Relaxed point defects in CdZn4Te5 (I-4)

Each is one defect in a periodic cell, named by the atoms that it adds and removes. Nearby atoms may have rearranged, and its site needn't be the most stable one. Unless it was free, the lattice is the bulk crystal's, which may come from another functional.

One Te vacancy (Cd5Te24Zn20, charge +2), relaxed in r2SCAN+rVV10:
49
Lattice="0 9.74 0 -9.74 0 0 -4.87 4.87 15.4335" pbc="T T T"
Zn -3.892 1.91 0.013
Zn -1.905 5.892 0.009
Te -2.79 3.838 1.404
Te -6.882 5.884 1.472
Te -4.859 9.724 1.508
Te -1.018 7.718 1.686
Cd -4.813 4.865 3.078
Zn -8.756 6.767 3.074
Zn -2.988 8.754 3.094
Zn -1.405 3.155 3.442
Zn -6.367 10.466 3.446
Te -7.745 8.659 4.59
Te -2.044 10.707 4.584
Te -5.898 2.875 4.729
Te -9.704 4.884 4.654
Te -3.838 6.898 4.734
Zn -7.841 3.869 6.236
Zn -11.647 5.86 6.21
Zn -5.827 7.797 6.223
Zn -3.915 11.646 6.228
Cd -9.734 9.75 6.26
Te -2.832 3.844 7.614
Te -6.906 5.878 7.624
Te -4.877 9.732 7.73
Te -10.766 7.704 7.828
Te -8.709 11.769 7.841
Cd -4.868 4.861 9.247
Zn -10.717 2.969 9.254
Zn -8.76 6.773 9.253
Zn -2.95 8.785 9.255
Zn -6.775 10.71 9.269
Te -7.705 8.708 10.684
Te -11.758 10.769 10.692
Te -9.741 4.87 10.784
Te -3.839 6.907 10.868
Te -5.906 12.592 10.89
Zn -7.854 3.891 12.32
Zn -11.66 5.853 12.275
Zn -5.825 7.831 12.271
Cd -9.724 9.734 12.31
Zn -3.886 11.68 12.275
Te -6.942 5.945 13.749
Te -4.926 9.783 13.83
Te -12.508 13.578 13.76
Te -10.75 7.664 13.97
Te -8.704 11.766 13.977
Zn -12.497 9.181 15.022
Cd -5.068 14.212 15.073
Zn -10.693 12.659 15.428

One Te vacancy (Cd5Te24Zn20, charge -2), relaxed in r2SCAN+rVV10:
49
Lattice="0 9.74 0 -9.74 0 0 -4.87 4.87 15.4335" pbc="T T T"
Zn -7.337 3.107 0.821
Cd -9.752 1.005 1.012
Te -2.934 3.892 1.385
Te -6.996 5.772 1.388
Te -0.932 7.856 1.512
Te -4.809 9.673 1.473
Zn -6.793 1.438 2.508
Zn -0.973 2.727 2.751
Zn -8.804 6.803 3.037
Zn -2.889 8.724 3.023
Cd -4.936 4.918 3.073
Te -7.68 8.87 4.286
Te -9.775 4.738 4.443
Te -2.086 10.767 4.528
Te -5.921 2.821 4.69
Te -3.845 6.916 4.705
Zn -5.925 7.911 6.036
Cd -9.696 9.705 6.045
Zn -7.881 3.885 6.097
Zn -11.635 5.765 6.077
Zn -3.949 11.624 6.168
Te -6.937 5.918 7.532
Te -2.846 3.823 7.613
Te -10.759 7.684 7.73
Te -4.889 9.702 7.716
Te -8.726 11.741 7.778
Cd -4.912 4.874 9.238
Zn -8.783 6.769 9.239
Zn -2.941 8.735 9.262
Zn -6.793 10.7 9.271
Zn -10.71 12.661 9.27
Te -7.718 8.688 10.713
Te -11.826 10.773 10.742
Te -9.733 4.85 10.813
Te -3.842 6.878 10.888
Te -5.882 12.554 10.91
Zn -7.775 3.936 12.406
Zn -11.694 5.719 12.408
Zn -5.84 7.853 12.42
Cd -9.773 9.718 12.363
Zn -13.665 11.66 12.538
Te -6.679 5.832 13.885
Te -10.779 7.646 13.959
Te -4.763 9.634 14.01
Te -8.72 11.764 13.959
Te -12.77 13.684 13.993
Zn -8.698 6.716 15.298
Zn -6.705 10.74 15.389
Zn -10.789 12.656 15.369

One Te vacancy (Cd5Te24Zn20, charge +1, atomic moments summing to 0.4 μB), relaxed in r2SCAN+rVV10:
49
Lattice="0 9.74 0 -9.74 0 0 -4.87 4.87 15.4335" pbc="T T T"
Cd -9.512 0.477 0.289
Te -2.805 3.862 1.374
Te -6.918 5.859 1.442
Te -4.839 9.695 1.488
Te -0.954 7.836 1.556
Cd -4.845 4.845 3.043
Zn -8.829 6.765 3.019
Zn -2.928 8.689 3.04
Zn -1.34 3.069 3.319
Zn -6.448 10.466 3.326
Te -9.723 4.844 4.608
Te -7.748 8.638 4.556
Te -2.053 10.684 4.555
Te -5.914 2.833 4.69
Te -3.844 6.872 4.701
Zn -7.843 3.856 6.194
Zn -11.665 5.819 6.176
Zn -5.831 7.78 6.189
Cd -9.738 9.727 6.224
Zn -3.921 11.628 6.194
Te -2.842 3.818 7.615
Te -6.916 5.862 7.613
Te -4.878 9.712 7.715
Te -10.782 7.681 7.806
Te -8.719 11.755 7.819
Zn -10.714 2.949 9.267
Cd -4.872 4.859 9.257
Zn -8.78 6.761 9.252
Zn -2.954 8.772 9.268
Zn -6.782 10.698 9.261
Te -7.715 8.693 10.682
Te -11.785 10.774 10.723
Te -9.73 4.853 10.803
Te -3.843 6.896 10.882
Te -5.912 12.576 10.886
Zn -11.683 5.767 12.307
Zn -5.877 7.764 12.308
Cd -9.739 9.72 12.32
Zn -3.908 11.717 12.346
Zn -7.816 3.903 12.366
Te -6.817 5.857 13.848
Te -4.935 9.75 13.819
Te -12.659 13.635 13.863
Te -10.752 7.636 13.952
Te -8.725 11.758 13.969
Zn -12.569 9.035 15.088
Zn -8.724 6.757 15.392
Zn -6.745 10.817 15.425
Zn -10.752 12.673 15.369

One Zn vacancy (Cd5Te25Zn19, charge -1, atomic moments summing to 0.7 μB), relaxed in r2SCAN+rVV10:
49
Lattice="0 9.74 0 -9.74 0 0 -4.87 4.87 15.4335" pbc="T T T"
Cd -9.677 0.062 0.098
Zn -5.871 7.8 0.106
Te -6.998 5.801 1.307
Te -2.848 3.833 1.44
Te -8.654 2.197 1.522
Te -1.026 7.705 1.629
Te -4.88 9.772 1.553
Zn -6.9 0.994 3.02
Zn -10.635 2.899 3.023
Cd -4.959 4.903 2.98
Zn -8.683 6.759 3.021
Zn -2.96 8.762 3.078
Te -7.706 8.712 4.521
Te -2.041 10.776 4.524
Te -9.743 4.873 4.606
Te -5.908 2.84 4.685
Te -3.861 6.883 4.7
Zn -7.829 3.895 6.141
Zn -3.912 11.665 6.149
Zn -11.64 5.839 6.156
Zn -5.835 7.829 6.165
Cd -9.746 9.732 6.151
Te -2.842 3.846 7.62
Te -6.896 5.89 7.616
Te -4.859 9.744 7.715
Te -10.77 7.709 7.811
Te -8.712 11.77 7.799
Zn -10.709 2.944 9.268
Cd -4.867 4.869 9.29
Zn -8.751 6.781 9.266
Zn -2.949 8.771 9.296
Zn -6.786 10.698 9.265
Te -7.703 8.716 10.735
Te -11.756 10.767 10.735
Te -9.722 4.862 10.801
Te -3.822 6.895 10.92
Te -5.903 12.558 10.913
Zn -11.571 5.883 12.42
Zn -5.804 7.869 12.408
Cd -9.773 9.637 12.441
Zn -13.65 11.621 12.409
Zn -7.826 13.627 12.394
Te -6.874 5.891 13.813
Te -12.57 13.591 13.805
Te -4.781 9.717 13.959
Te -8.732 11.761 14.003
Te -10.906 7.742 14.086
Zn -8.819 6.806 15.358
Zn -6.744 10.681 15.4

One interstitial Te atom (Cd5Te26Zn20, charge -2), loosely relaxed in r2SCAN+rVV10:
51
Lattice="0 9.74 0 -9.74 0 0 -4.87 4.87 15.4335" pbc="T T T"
Zn -1.962 5.875 0.053
Te -5.063 9.888 1.348
Te -7.023 5.933 1.441
Te -8.928 2.103 1.484
Te -2.976 3.93 1.486
Te -1.131 7.799 1.634
Zn -3.068 9.253 2.877
Zn -7.138 10.58 2.881
Zn -1.05 3.079 3.089
Zn -8.924 6.792 3.104
Cd -5.014 4.953 3.234
Te -3.977 7.443 4.32
Te -6.213 2.555 4.483
Te -7.916 8.706 4.517
Te -2.076 10.964 4.56
Te -9.802 4.888 4.686
Te -4.121 4.728 5.99
Zn -5.874 7.894 6.031
Zn -7.811 3.866 6.101
Zn -3.943 2.161 6.227
Cd -9.885 9.769 6.204
Zn -11.478 5.326 6.685
Te -7.018 5.967 7.594
Te -4.796 9.77 7.652
Te -10.866 7.652 7.792
Te -8.547 11.671 7.841
Te -12.005 3.335 8.327
Cd -4.69 4.762 8.945
Zn -8.844 6.801 9.208
Zn -2.981 8.762 9.257
Zn -6.624 10.66 9.253
Zn -10.147 12.372 9.808
Te -7.653 8.687 10.67
Te -3.871 6.81 10.804
Te -5.837 12.625 10.838
Te -9.581 4.922 10.949
Te -11.677 10.52 10.938
Zn -11.667 5.827 12.285
Zn -5.792 7.798 12.291
Zn -3.886 11.644 12.285
Zn -7.678 3.93 12.415
Cd -9.552 9.627 12.467
Te -12.588 13.573 13.738
Te -6.889 5.971 13.837
Te -4.957 9.785 13.848
Te -10.867 7.71 13.963
Te -8.706 11.808 13.984
Zn -8.833 6.903 15.379
Zn -12.777 8.845 15.385
Zn -10.753 12.681 15.417
Cd -4.876 14.554 15.379

One interstitial Te atom (Cd5Te26Zn20, charge -1, atomic moments summing to 0.6 μB), loosely relaxed in r2SCAN+rVV10:
51
Lattice="0 9.74 0 -9.74 0 0 -4.87 4.87 15.4335" pbc="T T T"
Zn -1.954 5.869 0.019
Zn -5.84 7.838 0.009
Cd -0.005 9.693 0.019
Te -2.846 3.853 1.421
Te -7.004 5.882 1.384
Te -4.908 9.869 1.398
Te -8.782 2.042 1.578
Te -1.047 7.696 1.674
Cd -5.067 4.578 2.973
Zn -2.893 9.027 2.992
Zn -6.977 10.473 2.976
Zn -0.975 3 3.091
Zn -8.799 6.737 3.137
Te -4.658 7.54 4.023
Te -6.147 2.503 4.646
Te -8.061 8.742 4.611
Te -2.104 10.927 4.563
Te -9.671 4.813 4.678
Te -3.872 5.074 5.501
Zn -3.91 2.324 6.122
Zn -7.773 3.837 6.186
Zn -6.012 8.014 6.194
Cd -9.959 9.86 6.286
Zn -11.366 5.566 6.523
Te -6.879 5.902 7.627
Te -4.773 9.822 7.661
Te -10.769 7.694 7.875
Te -8.627 11.729 7.905
Te -12.242 3.578 8.111
Cd -4.784 4.814 9.2
Zn -8.735 6.73 9.255
Zn -3.003 8.739 9.271
Zn -6.656 10.642 9.258
Zn -10.41 12.488 9.665
Te -7.665 8.676 10.693
Te -9.648 4.892 10.93
Te -3.86 6.862 10.898
Te -11.746 10.605 10.866
Te -5.877 12.565 10.896
Zn -11.668 5.825 12.346
Zn -5.827 7.811 12.344
Cd -9.639 9.664 12.401
Zn -3.902 11.644 12.351
Zn -7.738 13.638 12.41
Te -6.863 5.907 13.822
Te -12.587 13.569 13.795
Te -4.94 9.759 13.875
Te -10.833 7.715 13.965
Te -8.72 11.778 13.985
Zn -8.787 6.867 15.333
Zn -12.781 8.78 15.38

Cd in place of one Te atom (Cd6Te24Zn20, charge -2), relaxed in r2SCAN+rVV10:
50
Lattice="0 9.74 0 -9.74 0 0 -4.87 4.87 15.4335" pbc="T T T"
Zn -1.927 5.959 0.013
Zn -5.899 8.013 0.067
Cd -0.395 0.696 0.596
Te -6.892 5.937 1.323
Te -2.896 3.942 1.414
Te -0.92 7.759 1.635
Te -4.742 9.808 1.612
Cd -8.272 2.347 1.864
Zn -1.141 2.306 2.581
Cd -4.997 4.821 3.051
Zn -8.703 6.685 3.064
Zn -2.882 8.681 3.117
Zn -6.762 10.68 3.2
Te -9.69 4.597 4.386
Te -7.597 8.582 4.58
Te -3.801 6.797 4.717
Te -2.04 10.673 4.655
Te -5.741 2.792 4.867
Zn -11.509 5.709 6.017
Zn -7.804 3.868 6.082
Cd -9.627 9.686 6.145
Zn -5.755 7.746 6.218
Zn -3.792 11.664 6.332
Te -6.922 5.849 7.633
Te -2.718 3.882 7.692
Te -10.759 7.66 7.756
Te -4.814 9.699 7.77
Te -8.672 11.765 7.798
Cd -4.832 4.926 9.242
Zn -10.623 2.946 9.318
Zn -8.787 6.778 9.256
Zn -12.624 8.788 9.318
Zn -6.727 10.739 9.259
Te -7.728 8.755 10.651
Te -11.779 10.843 10.786
Te -9.751 4.899 10.855
Te -3.823 6.934 10.925
Te -5.873 12.65 10.875
Zn -5.859 7.926 12.316
Zn -7.801 3.947 12.363
Cd -9.695 9.799 12.378
Zn -11.668 5.837 12.46
Zn -13.614 11.908 12.459
Te -6.922 5.994 13.754
Te -4.96 9.92 13.774
Te -10.811 7.808 13.945
Te -8.763 11.891 14.008
Te -12.785 13.838 14.061
Zn -12.96 8.717 15.34
Zn -8.823 6.882 15.392

Cd in place of one Te atom (Cd6Te24Zn20, charge -4), relaxed in r2SCAN+rVV10:
50
Lattice="0 9.74 0 -9.74 0 0 -4.87 4.87 15.4335" pbc="T T T"
Zn -5.845 7.902 0.048
Zn -1.9 5.901 0.083
Cd -9.328 0.803 0.76
Te -2.932 3.904 1.446
Te -6.948 5.909 1.356
Te -4.687 9.743 1.541
Te -0.902 7.809 1.574
Cd -8.147 3.031 2.408
Zn -7.2 10.337 2.363
Zn -0.94 2.369 2.475
Cd -5.013 4.862 3.085
Zn -8.76 6.747 3.099
Zn -2.816 8.724 3.099
Te -7.651 8.709 4.542
Te -9.822 4.857 4.635
Te -2.097 10.799 4.601
Te -3.838 6.889 4.733
Te -5.901 2.77 4.769
Zn -7.827 3.958 6.088
Cd -9.717 9.778 6.077
Zn -3.918 1.984 6.245
Zn -11.586 5.932 6.189
Zn -5.832 7.835 6.175
Te -6.889 5.907 7.65
Te -2.793 3.914 7.68
Te -4.859 9.743 7.769
Te -8.694 11.795 7.792
Te -10.749 7.806 7.856
Zn -10.675 2.963 9.264
Cd -4.859 4.907 9.3
Zn -8.767 6.791 9.265
Zn -2.955 8.801 9.331
Zn -6.787 10.726 9.271
Te -7.707 8.722 10.704
Te -11.748 10.807 10.748
Te -9.724 4.877 10.806
Te -5.892 12.603 10.895
Te -3.833 6.932 10.951
Zn -7.795 3.984 12.408
Zn -11.63 5.791 12.417
Zn -5.891 7.839 12.42
Cd -9.712 9.738 12.415
Zn -13.605 11.754 12.414
Te -4.917 9.824 13.845
Te -6.753 5.852 13.87
Te -12.668 13.661 13.901
Te -10.751 7.702 13.958
Te -8.708 11.818 13.987
Zn -13.206 7.978 15.25
Zn -8.705 6.802 15.362

Cd in place of one Te atom (Cd6Te24Zn20, charge +1, atomic moments summing to 0.5 μB), loosely relaxed in r2SCAN+rVV10:
50
Lattice="0 9.74 0 -9.74 0 0 -4.87 4.87 15.4335" pbc="T T T"
Zn -1.887 5.973 0.022
Zn -5.852 7.825 0.048
Zn -3.937 1.905 0.051
Te -2.81 3.896 1.407
Te -6.931 5.81 1.442
Te -0.948 7.858 1.618
Te -4.882 9.738 1.597
Cd -8.513 2.099 1.72
Cd -4.861 4.859 3.107
Zn -8.745 6.821 3.059
Zn -2.937 8.764 3.084
Zn -1.257 3.109 3.288
Zn -6.731 10.681 3.258
Te -9.658 4.875 4.612
Te -7.652 8.651 4.596
Te -1.97 10.732 4.56
Te -3.79 6.895 4.714
Te -5.813 2.841 4.793
Zn -7.765 3.896 6.214
Zn -11.616 5.835 6.18
Zn -5.758 7.805 6.218
Cd -9.661 9.719 6.219
Zn -3.817 11.646 6.24
Te -2.789 3.858 7.649
Te -6.879 5.909 7.644
Te -4.832 9.742 7.745
Te -10.762 7.709 7.821
Te -8.692 11.787 7.819
Zn -10.675 2.964 9.284
Cd -4.846 4.888 9.267
Zn -8.761 6.783 9.261
Zn -2.934 8.787 9.302
Zn -6.763 10.728 9.26
Te -7.739 8.746 10.687
Te -11.759 10.798 10.745
Te -9.733 4.887 10.818
Te -3.838 6.921 10.921
Te -5.898 12.609 10.893
Zn -11.653 5.843 12.348
Zn -5.87 7.863 12.289
Zn -3.898 11.734 12.34
Zn -7.83 3.9 12.352
Cd -9.737 9.754 12.384
Te -6.977 5.976 13.769
Te -4.963 9.823 13.819
Te -12.579 13.632 13.857
Te -10.795 7.702 14.017
Te -8.728 11.808 14.015
Zn -12.779 8.871 15.217
Cd -4.898 5.073 15.345

Cd in place of one Te atom (Cd6Te24Zn20, charge -3, atomic moments summing to 0.5 μB), relaxed in r2SCAN+rVV10:
50
Lattice="0 9.74 0 -9.74 0 0 -4.87 4.87 15.4335" pbc="T T T"
Zn -1.869 5.958 0.089
Zn -5.918 7.821 0.121
Cd -9.634 0.899 0.41
Te -7.021 5.754 1.342
Te -2.947 3.943 1.43
Te -0.864 7.889 1.568
Te -4.75 9.736 1.573
Cd -8.361 2.685 2.234
Zn -1.154 2.228 2.439
Zn -6.724 1.001 3.056
Cd -5.028 4.871 3.075
Zn -8.744 6.744 3.066
Zn -2.827 8.722 3.096
Te -9.765 4.792 4.537
Te -7.614 8.692 4.527
Te -2.078 10.745 4.645
Te -3.812 6.863 4.712
Te -5.776 2.823 4.883
Zn -7.836 3.954 6.091
Zn -11.541 5.858 6.125
Cd -9.663 9.751 6.098
Zn -5.788 7.826 6.17
Zn -3.821 11.701 6.329
Te -6.885 5.907 7.639
Te -2.756 3.924 7.705
Te -10.749 7.765 7.816
Te -4.834 9.73 7.78
Te -8.677 11.795 7.781
Zn -10.647 2.947 9.273
Cd -4.852 4.92 9.293
Zn -8.774 6.787 9.254
Zn -12.667 8.781 9.336
Zn -6.764 10.748 9.257
Te -7.731 8.755 10.663
Te -9.727 4.872 10.806
Te -11.749 10.815 10.759
Te -5.883 12.617 10.901
Te -3.834 6.928 10.962
Zn -7.822 3.932 12.389
Zn -11.631 5.775 12.418
Zn -5.907 7.893 12.357
Cd -9.695 9.783 12.411
Zn -13.601 11.783 12.428
Te -6.887 5.924 13.781
Te -4.933 9.841 13.83
Te -10.752 7.722 13.922
Te -8.728 11.839 14.04
Te -12.679 13.688 13.962
Zn -13.15 8.035 15.133
Zn -8.771 6.826 15.405

Zn in place of one Te atom (Cd5Te24Zn21, charge +2), relaxed in r2SCAN+rVV10:
50
Lattice="0 9.74 0 -9.74 0 0 -4.87 4.87 15.4335" pbc="T T T"
Zn -3.899 1.9 0.003
Zn -1.905 5.881 0.001
Te -2.795 3.837 1.407
Te -6.889 5.884 1.485
Te -4.887 9.737 1.523
Te -1.033 7.725 1.684
Zn -8.377 2.622 2.104
Cd -4.799 4.882 3.093
Zn -8.759 6.796 3.085
Zn -2.993 8.784 3.102
Zn -1.201 3.085 3.277
Zn -6.583 10.608 3.27
Te -2.002 10.739 4.547
Te -9.7 4.889 4.644
Te -7.74 8.713 4.553
Te -5.895 2.879 4.729
Te -3.829 6.919 4.73
Zn -7.828 3.903 6.241
Zn -11.673 5.853 6.213
Zn -5.824 7.834 6.187
Cd -9.731 9.747 6.249
Zn -3.878 11.631 6.201
Te -2.844 3.84 7.613
Te -6.889 5.913 7.62
Te -4.868 9.742 7.719
Te -10.761 7.699 7.821
Te -8.707 11.783 7.833
Zn -10.716 2.97 9.258
Cd -4.876 4.856 9.266
Zn -8.755 6.776 9.258
Zn -2.949 8.778 9.255
Zn -6.779 10.711 9.268
Te -7.72 8.717 10.702
Te -11.759 10.766 10.695
Te -9.74 4.874 10.794
Te -3.842 6.909 10.874
Te -5.905 12.574 10.908
Zn -7.848 3.891 12.331
Zn -11.664 5.854 12.29
Zn -5.828 7.849 12.28
Cd -9.747 9.737 12.34
Zn -3.884 11.651 12.3
Te -6.934 5.948 13.754
Te -12.521 13.573 13.768
Te -4.895 9.748 13.881
Te -10.774 7.667 13.998
Te -8.705 11.767 13.985
Cd -5.04 14.28 15.134
Zn -12.612 8.944 15.259
Zn -10.691 12.672 15.419

Zn in place of one Te atom (Cd5Te24Zn21, charge -2), relaxed in r2SCAN+rVV10:
50
Lattice="0 9.74 0 -9.74 0 0 -4.87 4.87 15.4335" pbc="T T T"
Zn -1.92 5.913 0.02
Zn -5.91 7.97 0.066
Cd -0.329 0.68 0.565
Te -6.899 5.893 1.341
Te -2.843 3.88 1.428
Te -0.933 7.757 1.622
Te -4.802 9.796 1.614
Zn -8.282 2.256 1.751
Zn -0.96 2.316 2.59
Cd -4.949 4.819 3.034
Zn -6.881 1.027 3.13
Zn -8.707 6.701 3.065
Zn -2.906 8.688 3.09
Te -9.693 4.605 4.384
Te -7.617 8.622 4.554
Te -2.03 10.681 4.604
Te -3.803 6.808 4.714
Te -5.783 2.802 4.821
Zn -11.515 5.709 6.02
Zn -7.819 3.874 6.088
Cd -9.659 9.674 6.14
Zn -5.779 7.763 6.187
Zn -3.815 11.65 6.257
Te -6.923 5.859 7.623
Te -2.753 3.862 7.661
Te -4.833 9.711 7.745
Te -10.771 7.655 7.764
Te -8.69 11.758 7.788
Cd -4.845 4.909 9.241
Zn -10.647 2.946 9.293
Zn -8.788 6.775 9.255
Zn -12.658 8.782 9.303
Zn -6.75 10.736 9.251
Te -7.722 8.745 10.659
Te -9.756 4.884 10.845
Te -11.792 10.835 10.775
Te -3.836 6.923 10.922
Te -5.881 12.628 10.886
Zn -5.859 7.912 12.339
Zn -7.814 3.927 12.372
Zn -11.674 5.827 12.447
Cd -9.706 9.792 12.371
Zn -13.629 11.867 12.474
Te -6.92 5.968 13.766
Te -4.917 9.867 13.822
Te -10.794 7.786 13.939
Te -8.76 11.861 14.02
Te -12.784 13.823 14.057
Zn -8.826 6.843 15.406
Zn -12.918 8.622 15.408

Zn in place of one Te atom (Cd5Te24Zn21, charge -4), loosely relaxed in r2SCAN+rVV10:
50
Lattice="0 9.74 0 -9.74 0 0 -4.87 4.87 15.4335" pbc="T T T"
Zn -8.188 3.345 0.002
Zn -5.884 7.863 0.034
Zn -1.901 5.892 0.068
Cd -9.275 0.897 0.79
Te -6.966 5.856 1.33
Te -2.915 3.876 1.435
Te -0.911 7.822 1.537
Te -4.734 9.716 1.521
Zn -8.262 2.844 2.337
Zn -7.104 10.514 2.526
Zn -0.87 2.553 2.625
Cd -5.03 4.807 3.05
Zn -8.792 6.716 3.053
Zn -2.849 8.69 3.067
Te -7.665 8.673 4.494
Te -9.846 4.833 4.602
Te -2.103 10.765 4.556
Te -5.919 2.726 4.724
Te -3.855 6.845 4.703
Zn -7.849 3.916 6.043
Cd -9.718 9.758 6.042
Zn -5.844 7.819 6.133
Zn -3.924 1.968 6.197
Zn -11.592 5.915 6.177
Te -6.908 5.878 7.609
Te -2.8 3.888 7.659
Te -4.861 9.722 7.739
Te -10.762 7.798 7.841
Te -8.701 11.769 7.776
Zn -8.776 6.773 9.246
Zn -10.684 2.943 9.258
Cd -4.875 4.883 9.272
Zn -2.966 8.79 9.328
Zn -6.786 10.699 9.258
Te -7.702 8.692 10.695
Te -11.758 10.793 10.748
Te -9.725 4.86 10.8
Te -3.839 6.902 10.934
Te -5.903 12.582 10.883
Zn -7.793 3.974 12.409
Zn -11.637 5.77 12.417
Zn -5.884 7.806 12.422
Cd -9.714 9.714 12.397
Zn -13.622 11.743 12.417
Te -4.901 9.788 13.848
Te -6.738 5.828 13.886
Te -12.694 13.66 13.903
Te -10.757 7.685 13.957
Te -8.723 11.8 13.975
Zn -8.705 6.773 15.36

Zn in place of one Te atom (Cd5Te24Zn21, charge +1, atomic moments summing to 0.5 μB), relaxed in r2SCAN+rVV10:
50
Lattice="0 9.74 0 -9.74 0 0 -4.87 4.87 15.4335" pbc="T T T"
Zn -3.949 1.905 0.042
Zn -5.837 7.8 0.023
Te -2.816 3.889 1.4
Te -6.93 5.833 1.415
Zn -8.386 2.063 1.562
Te -4.904 9.73 1.572
Te -0.982 7.777 1.683
Cd -4.89 4.863 3.086
Zn -8.713 6.78 3.081
Zn -2.987 8.765 3.095
Zn -6.885 10.594 3.128
Zn -1.3 3.123 3.305
Te -9.662 4.849 4.626
Te -7.684 8.636 4.613
Te -1.992 10.724 4.553
Te -5.896 2.778 4.672
Te -3.808 6.877 4.721
Zn -7.74 3.86 6.199
Zn -11.615 5.826 6.179
Zn -5.763 7.799 6.226
Cd -9.688 9.728 6.233
Zn -3.893 11.644 6.173
Te -2.819 3.839 7.612
Te -6.877 5.886 7.632
Te -4.845 9.749 7.733
Te -10.765 7.699 7.822
Te -8.685 11.784 7.83
Zn -10.687 2.981 9.263
Cd -4.827 4.894 9.266
Zn -8.752 6.781 9.256
Zn -2.935 8.802 9.283
Zn -6.76 10.723 9.279
Te -7.726 8.73 10.7
Te -11.741 10.801 10.727
Te -9.729 4.897 10.817
Te -3.827 6.934 10.912
Te -5.891 12.622 10.896
Zn -5.845 7.879 12.308
Zn -13.618 11.733 12.315
Zn -7.811 3.939 12.36
Zn -11.622 5.903 12.352
Cd -9.726 9.762 12.383
Te -6.915 5.981 13.818
Te -4.919 9.833 13.825
Te -12.537 13.638 13.821
Te -10.798 7.742 14.036
Te -8.701 11.816 13.997
Cd -4.915 14.561 15.339
Zn -12.866 8.771 15.354
Zn -6.75 10.815 15.43

Zn in place of one Te atom (Cd5Te24Zn21, charge -1, atomic moments summing to 0.5 μB), relaxed in r2SCAN+rVV10:
50
Lattice="0 9.74 0 -9.74 0 0 -4.87 4.87 15.4335" pbc="T T T"
Zn -7.823 3.933 0.042
Zn -1.924 5.895 -0.002
Cd -0.377 0.584 0.652
Te -2.894 3.893 1.41
Te -6.862 5.971 1.422
Te -4.749 9.762 1.559
Zn -8.287 2.257 1.741
Te -0.976 7.714 1.651
Zn -1.007 2.422 2.552
Zn -6.71 1.009 3.045
Cd -4.92 4.845 3.092
Zn -8.742 6.722 3.103
Zn -2.903 8.693 3.147
Te -9.72 4.617 4.384
Te -7.648 8.699 4.505
Te -2.018 10.729 4.569
Te -5.832 2.81 4.792
Te -3.813 6.833 4.755
Zn -7.863 3.876 6.103
Zn -11.533 5.709 6.051
Zn -5.821 7.8 6.178
Cd -9.679 9.709 6.154
Zn -3.842 11.641 6.226
Te -2.773 3.841 7.646
Te -6.937 5.868 7.602
Te -4.848 9.719 7.731
Te -10.76 7.66 7.752
Te -8.698 11.764 7.812
Cd -4.864 4.886 9.228
Zn -10.673 2.94 9.303
Zn -8.786 6.777 9.257
Zn -2.924 8.773 9.267
Zn -6.754 10.722 9.265
Te -7.712 8.727 10.691
Te -9.768 4.889 10.846
Te -11.81 10.811 10.766
Te -3.841 6.914 10.887
Te -5.874 12.604 10.902
Zn -5.832 7.877 12.346
Zn -7.817 3.921 12.351
Zn -11.717 5.8 12.42
Cd -9.73 9.776 12.354
Zn -13.625 11.817 12.486
Te -6.88 5.931 13.785
Te -10.802 7.743 13.943
Te -4.866 9.793 13.897
Te -8.749 11.836 13.994
Te -12.801 13.8 14.058
Zn -8.795 6.837 15.369
Zn -10.762 12.839 15.428

Zn in place of one Te atom (Cd5Te24Zn21, charge -3, atomic moments summing to 0.5 μB), relaxed in r2SCAN+rVV10:
50
Lattice="0 9.74 0 -9.74 0 0 -4.87 4.87 15.4335" pbc="T T T"
Zn -1.872 5.921 0.075
Zn -5.922 7.817 0.077
Cd -9.657 0.924 0.341
Te -7.002 5.756 1.333
Te -2.908 3.885 1.431
Te -0.889 7.891 1.535
Te -4.769 9.715 1.55
Zn -8.42 2.313 2.107
Zn -0.938 2.567 2.71
Zn -6.727 1.045 3.013
Cd -5 4.845 3.043
Zn -8.757 6.759 3.024
Zn -2.851 8.717 3.066
Te -9.787 4.808 4.52
Te -7.622 8.687 4.498
Te -2.093 10.75 4.595
Te -3.822 6.855 4.693
Te -5.804 2.827 4.846
Zn -7.86 3.93 6.067
Zn -11.562 5.854 6.122
Zn -5.812 7.806 6.148
Cd -9.687 9.737 6.06
Zn -3.853 11.666 6.289
Te -6.907 5.884 7.618
Te -2.777 3.893 7.676
Te -10.756 7.755 7.807
Te -4.853 9.708 7.763
Te -8.694 11.774 7.769
Zn -8.781 6.774 9.249
Zn -10.67 2.931 9.265
Cd -4.871 4.887 9.277
Zn -12.678 8.773 9.323
Zn -6.778 10.724 9.252
Te -7.729 8.73 10.668
Te -9.74 4.856 10.801
Te -11.765 10.796 10.757
Te -3.834 6.902 10.939
Te -5.894 12.584 10.9
Zn -7.831 3.904 12.376
Zn -11.639 5.766 12.421
Zn -5.882 7.879 12.352
Cd -9.716 9.745 12.4
Zn -13.622 11.741 12.441
Te -6.899 5.914 13.762
Te -10.775 7.707 13.934
Te -4.898 9.783 13.865
Te -12.699 13.672 13.943
Te -8.732 11.804 14.02
Zn -8.786 6.8 15.392
Zn -13.002 8.228 15.409
